Relaxed structures: P21/c Ba3P14(010) on I-42d CuInS2(110)

2 cells of Ba3P14(010) on 3 of CuInS2(110), with [100] along [1-11]; the film is strained by +3.7% and −4.3% in the plane and +0.2% along its normal. The learned potential PET-MAD placed the film on the substrate, for up to three pairs of terminations. DFT then relaxed up to 6 Å on each side of the interface, with the rest of the substrate held and the rest of the film rigid, and the same atoms of each slab alone.

The interface (18 Ba, 36 Cu, 36 In, 84 P and 72 S atoms), relaxed in r2SCAN+rVV10:
246
Lattice="6.7768 0 0 -0.1764 19.1043 0 0 0 57.6" pbc="T T F"
S 1.046 3.769 7.25
S 5.505 10.137 7.25
S 3.187 16.505 7.25
S 5.702 0.843 7.374
S 3.384 7.211 7.374
S 1.066 13.579 7.374
In 1.35 5.997 7.983
In 5.809 12.365 7.983
In 3.491 18.733 7.983
Cu 5.923 2.984 8.051
Cu 3.605 9.352 8.051
Cu 1.288 15.72 8.051
Cu 2.058 3.312 9.232
Cu 6.517 9.68 9.232
Cu 4.199 16.048 9.232
S 4.342 3.916 9.32
S 2.024 10.284 9.32
S 6.483 16.652 9.32
In 0.067 0.03 9.399
In 4.526 6.399 9.399
In 2.209 12.767 9.399
S 2.329 0.976 9.54
S 0.012 7.344 9.54
S 4.471 13.712 9.54
S 1.138 4.064 11.225
S 5.597 10.432 11.225
S 3.279 16.8 11.225
Cu 3.407 -0.001 11.334
In 5.593 3.179 11.334
Cu 1.089 6.367 11.334
In 3.276 9.547 11.334
Cu 5.548 12.735 11.334
In 0.958 15.915 11.334
S 5.591 0.704 11.459
S 3.273 7.072 11.459
S 0.955 13.44 11.459
S 2.187 0.704 13.171
S 6.646 7.072 13.171
S 4.328 13.44 13.171
Cu 0 0 13.284
In 2.229 3.184 13.284
Cu 4.459 6.368 13.284
In -0.088 9.552 13.284
Cu 2.141 12.736 13.284
In 4.371 15.92 13.284
S 4.546 4.072 13.397
S 2.228 10.441 13.397
S -0.09 16.809 13.397
S 5.705 0.888 15.115
S 3.387 7.256 15.115
S 1.069 13.625 15.115
In 3.388 0 15.227
Cu 5.618 3.184 15.227
In 1.071 6.368 15.227
Cu 3.3 9.552 15.227
In 5.53 12.736 15.227
Cu 0.983 15.92 15.227
S 1.028 3.888 15.34
S 5.487 10.256 15.34
S 3.169 16.624 15.34
S 4.416 3.888 17.058
S 2.099 10.256 17.058
S 6.558 16.624 17.058
In 0 0 17.171
Cu 2.229 3.184 17.171
In 4.459 6.368 17.171
Cu -0.088 9.552 17.171
In 2.141 12.736 17.171
Cu 4.371 15.92 17.171
S 2.316 0.888 17.284
S -0.001 7.256 17.284
S 4.458 13.625 17.284
S 1.157 4.072 19.002
S 5.617 10.441 19.002
S 3.299 16.809 19.002
Cu 3.388 0 19.114
In 5.618 3.184 19.114
Cu 1.071 6.368 19.114
In 3.3 9.552 19.114
Cu 5.53 12.736 19.114
In 0.983 15.92 19.114
S 5.575 0.704 19.227
S 3.257 7.072 19.227
S 0.94 13.44 19.227
S 2.187 0.704 20.945
S 6.646 7.072 20.945
S 4.328 13.44 20.945
Cu 0 0 21.058
In 2.229 3.184 21.058
Cu 4.459 6.368 21.058
In -0.088 9.552 21.058
Cu 2.141 12.736 21.058
In 4.371 15.92 21.058
S 4.546 4.072 21.171
S 2.228 10.441 21.171
S -0.09 16.809 21.171
S 5.705 0.888 22.889
S 3.387 7.256 22.889
S 1.069 13.625 22.889
In 3.388 0 23.001
Cu 5.618 3.184 23.001
In 1.071 6.368 23.001
Cu 3.3 9.552 23.001
In 5.53 12.736 23.001
Cu 0.983 15.92 23.001
S 1.028 3.888 23.114
S 5.487 10.256 23.114
S 3.169 16.624 23.114
S 4.431 3.94 24.82
S 2.076 10.268 24.806
S 6.502 16.604 24.77
Cu 2.254 3.198 24.93
Cu 4.342 15.873 24.924
In 6.585 19.069 24.926
In 4.457 6.427 24.988
Cu 6.682 9.534 24.956
In 2.135 12.757 24.991
S 2.286 0.906 25.061
S 0.034 7.244 25.094
S 4.488 13.598 25.073
S 3.135 16.858 26.6
In 5.714 3.218 26.808
S 1.23 4.166 26.759
S 5.597 10.37 26.764
S 5.476 0.756 26.918
In 3.257 9.64 26.894
Cu 5.636 12.652 26.861
In 0.859 15.893 26.865
Cu 3.24 0.016 26.99
Cu 1.149 6.504 26.964
S 3.363 7.114 27.14
S 1.047 13.443 27.13
Cu 0.094 19.005 28.257
In 4.215 15.544 28.377
In 2.389 3.108 28.643
S 6.302 16.881 28.695
S 6.692 7.147 28.791
S 1.947 10.508 28.802
S 4.647 13.228 28.808
S 2.206 0.695 28.937
S 4.746 3.907 28.964
Cu 4.482 6.216 29.022
Cu 2.437 12.738 29.113
In 6.134 10.061 29.283
P 2.33 16.534 30.196
P 1.139 7.486 30.477
P 2.981 6.213 30.733
P 2.247 4.157 31.063
P 2.471 13.45 31.286
P 3.699 15.348 31.337
P 0.512 16.343 31.426
Ba 3.014 10.07 31.517
Ba 2.863 19.06 31.823
P 6.61 6.655 32.016
P 0.576 4.58 32.344
P 0.729 14.3 32.276
P 3.275 6.895 32.799
P 3.537 16.223 33.318
P 1.38 16.021 33.529
P 1.344 6.263 33.609
Ba 4.354 3.882 33.66
Ba 4.618 13.306 33.729
P 0.432 0.756 33.755
P 0.38 10.266 33.76
P 5.179 0.742 34.477
P 5.116 10.232 34.484
P 1.453 2.463 34.756
P 1.425 11.973 34.767
P 1.728 0.338 35.563
P 1.653 9.841 35.582
Ba 5.872 7.3 35.694
Ba 5.811 16.792 35.706
P -0.002 3.4 36.04
P 0.004 12.913 36.099
P 5.561 1.613 36.472
P 5.472 11.165 36.472
P 3.678 5.049 36.626
P 3.59 14.601 36.626
P 0.336 0.274 37.229
P 0.248 9.826 37.229
P 2.13 6.39 37.385
P 2.041 15.943 37.385
P 3.36 8.163 37.781
P 3.272 17.715 37.781
Ba 2.592 2.468 38.203
Ba 2.503 12.02 38.203
P 5.077 5.137 38.279
P 4.988 14.689 38.279
P 4.808 7.25 39.084
P 4.72 16.802 39.084
P 1.765 5.464 39.351
P 1.677 15.016 39.351
P 3.793 5.543 40.088
P 3.705 15.095 40.088
Ba 1.077 8.523 40.182
Ba 0.989 18.075 40.182
P 5.231 1.949 40.28
P 5.143 11.501 40.28
P 0.482 2.028 41.015
P 0.394 11.58 41.015
P 4.217 0.243 41.284
P 4.129 9.795 41.284
P 3.942 2.357 42.085
P 3.854 11.909 42.085
Ba 6.432 5.024 42.161
Ba 6.343 14.576 42.161
P 5.575 8.879 42.586
P 5.487 18.431 42.586
P 0.116 1.101 42.981
P 0.028 10.653 42.981
P 1.911 7.218 43.134
P 1.823 16.77 43.134
P 5.342 2.442 43.737
P 5.254 11.995 43.737
P 3.462 5.877 43.889
P 3.374 15.429 43.889
P 2.232 4.104 44.285
P 2.144 13.656 44.285
Ba 3.055 0.29 44.677
Ba 2.967 9.842 44.677
P 0.518 7.146 44.802
P 0.43 16.698 44.802
P 0.777 5.02 45.589
P 0.689 14.572 45.589
P 3.86 6.822 45.853
P 3.772 16.374 45.853
Ba 4.494 3.712 46.603
P 1.843 6.724 46.579
Ba 4.406 13.265 46.603
P 1.755 16.276 46.579
P 0.5 0.92 46.86
P 0.412 10.472 46.86
P 5.196 0.782 47.456
P 5.108 10.335 47.456
P 1.38 2.649 47.999
P 1.291 12.201 47.999
Ba 6.148 7.533 48.436
Ba 6.06 17.085 48.436
P 1.631 0.601 48.861
P 1.543 10.153 48.861
P 6.535 3.54 49.091
P 6.446 13.092 49.091
P 5.367 1.717 49.467
P 5.279 11.269 49.467
P 0.121 0.416 50.361
P 0.032 9.968 50.361

The strained slab of P21/c Ba3P14(010) alone (18 Ba and 84 P atoms), relaxed in r2SCAN+rVV10:
102
Lattice="6.7768 0 0 -0.1764 19.1043 0 0 0 33.6" pbc="T T F"
P 2.132 7.069 6.621
P 2.044 16.62 6.622
P 3.655 5.777 7.513
P 3.567 15.328 7.513
P 2.477 3.962 7.882
P 2.389 13.513 7.882
P 0.605 6.902 8.118
P 0.518 16.453 8.118
Ba 2.783 9.491 8.527
Ba 2.695 19.042 8.527
P 0.867 4.867 8.996
P 0.779 14.418 8.997
P 3.826 6.72 9.534
P 3.738 16.271 9.534
P 1.748 6.602 10.143
P 1.66 16.153 10.143
Ba 4.557 3.795 10.332
Ba 4.47 13.346 10.332
P 0.413 0.802 10.402
P 0.325 10.355 10.402
P 5.169 0.689 11.127
P 5.081 10.241 11.127
P 1.454 2.507 11.394
P 1.365 12.059 11.394
P 1.728 0.373 12.194
Ba 5.958 7.217 12.246
P 1.64 9.925 12.194
Ba 5.87 16.77 12.246
P 0.024 3.405 12.73
P -0.064 12.957 12.731
P 5.551 1.621 13.093
P 5.463 11.174 13.093
P 3.669 5.057 13.246
P 3.58 14.609 13.246
P 0.326 0.282 13.85
P 0.238 9.835 13.85
P 2.12 6.399 14.005
P 2.032 15.951 14.005
P 3.35 8.171 14.402
P 3.262 17.723 14.402
Ba 2.582 2.477 14.824
Ba 2.494 12.029 14.824
P 5.067 5.146 14.9
P 4.979 14.698 14.9
P 4.798 7.258 15.705
P 4.71 16.81 15.705
P 1.756 5.472 15.972
P 1.667 15.024 15.972
P 3.783 5.551 16.709
P 3.695 15.104 16.709
Ba 1.068 8.531 16.802
Ba 0.98 18.084 16.802
P 5.221 1.958 16.901
P 5.133 11.51 16.901
P 0.472 2.036 17.636
P 0.384 11.588 17.636
P 4.207 0.251 17.904
P 4.119 9.803 17.904
P 3.933 2.365 18.706
P 3.844 11.917 18.706
Ba 6.422 5.032 18.781
Ba 6.334 14.585 18.781
P 5.566 8.888 19.207
P 5.478 18.44 19.207
P 0.106 1.109 19.602
P 0.018 10.661 19.602
P 1.901 7.226 19.754
P 1.813 16.779 19.754
P 5.332 2.451 20.357
P 5.244 12.003 20.357
P 3.453 5.885 20.509
P 3.364 15.437 20.509
P 2.223 4.113 20.905
P 2.135 13.665 20.905
Ba 3.045 0.298 21.297
Ba 2.957 9.851 21.297
P 0.508 7.154 21.423
P 0.42 16.706 21.423
P 0.767 5.028 22.209
P 0.679 14.58 22.209
P 3.851 6.83 22.473
P 3.762 16.382 22.473
Ba 4.484 3.721 23.223
P 1.833 6.732 23.199
Ba 4.396 13.273 23.223
P 1.745 16.284 23.199
P 0.49 0.929 23.48
P 0.402 10.481 23.48
P 5.186 0.791 24.077
P 5.098 10.343 24.077
P 1.37 2.657 24.619
P 1.282 12.209 24.619
Ba 6.138 7.542 25.057
Ba 6.05 17.094 25.057
P 1.622 0.61 25.482
P 1.534 10.162 25.482
P 6.525 3.549 25.711
P 6.437 13.101 25.711
P 5.357 1.726 26.088
P 5.269 11.278 26.088
P 0.111 0.424 26.982
P 0.023 9.977 26.982
